Relaxed point defects in Al2GeO5 (Pnnm)

Each is one defect in a periodic cell, named by the atoms that it adds and removes. Nearby atoms may have rearranged, and its site needn't be the most stable one. Unless it was free, the lattice is the bulk crystal's, which may come from another functional.

One interstitial Se atom (Al16Ge8O40Se, net moment 2 μB), relaxed in r2SCAN with the lattice free:
65
Lattice="-7.9676 0.0182 -5.6635 7.9702 -0.0059 -5.6672 0.0135 -8.0499 -5.6566" pbc="T T T"
O 0.614 -7.062 -14.159
O 3.241 -7.283 -13.995
O -1.817 -7.116 -12.785
O 2.199 -5.01 -12.724
O -0.756 -4.802 -11.522
Ge -1.944 -6.062 -11.399
O -3.41 -5.103 -11.378
O 4.558 -5.114 -11.354
Al -1.02 -2.913 -11.368
O -0.549 -1.125 -11.357
O 0.579 -6.935 -11.348
Al 1.05 -5.148 -11.311
Ge 1.954 -2.009 -11.313
O 0.778 -3.267 -11.121
Al 0 -8.015 -9.964
O -5.667 -5.134 -9.975
O -2.138 -3.097 -9.951
Al 0.024 -0.012 -9.974
O -1.772 -6.992 -9.933
O 6.207 -7.007 -9.925
O 2.233 -5.099 -9.929
Al -3.96 -4.058 -9.895
Al 3.977 -4.051 -9.895
O 1.852 -0.944 -9.931
O -3.217 -0.774 -8.707
Ge -2.04 -2.033 -8.571
Al 5.03 -6.953 -8.533
Al -2.941 -6.947 -8.522
O 0.569 -6.947 -8.494
Ge -5.926 -6.035 -8.485
Ge 2.063 -6.03 -8.46
O -3.382 -5.144 -8.504
O 4.57 -5.146 -8.511
O -4.548 -2.917 -8.519
O 3.405 -2.919 -8.526
Al -5.007 -1.111 -8.498
O -0.547 -1.117 -8.536
Al 2.963 -1.116 -8.508
O 3.24 -7.29 -8.323
O -1.829 -7.119 -7.099
O 2.16 -4.966 -7.079
Al -3.954 -4.012 -7.135
Al 3.983 -4.005 -7.136
O -2.21 -2.964 -7.101
O 5.69 -2.929 -7.056
O -6.184 -1.056 -7.105
O 1.795 -1.071 -7.097
Al 0.022 -0.047 -7.066
O -0.756 -4.796 -5.909
O 0.572 -6.938 -5.674
Ge -1.932 -6.054 -5.717
Al 1.043 -5.15 -5.662
O 3.433 -2.959 -5.652
O -4.535 -2.949 -5.676
Al -1.028 -2.915 -5.72
O -0.556 -1.128 -5.682
Ge 1.967 -2.001 -5.631
O 0.779 -3.261 -5.508
O -2.177 -3.053 -4.306
O 1.839 -0.947 -4.245
O -3.219 -0.78 -3.035
Ge -2.023 -2.022 -2.879
O -0.592 -1.001 -2.871
Se 0.01 -4.037 -2.85
Al -0.015 -0.002 -1.4
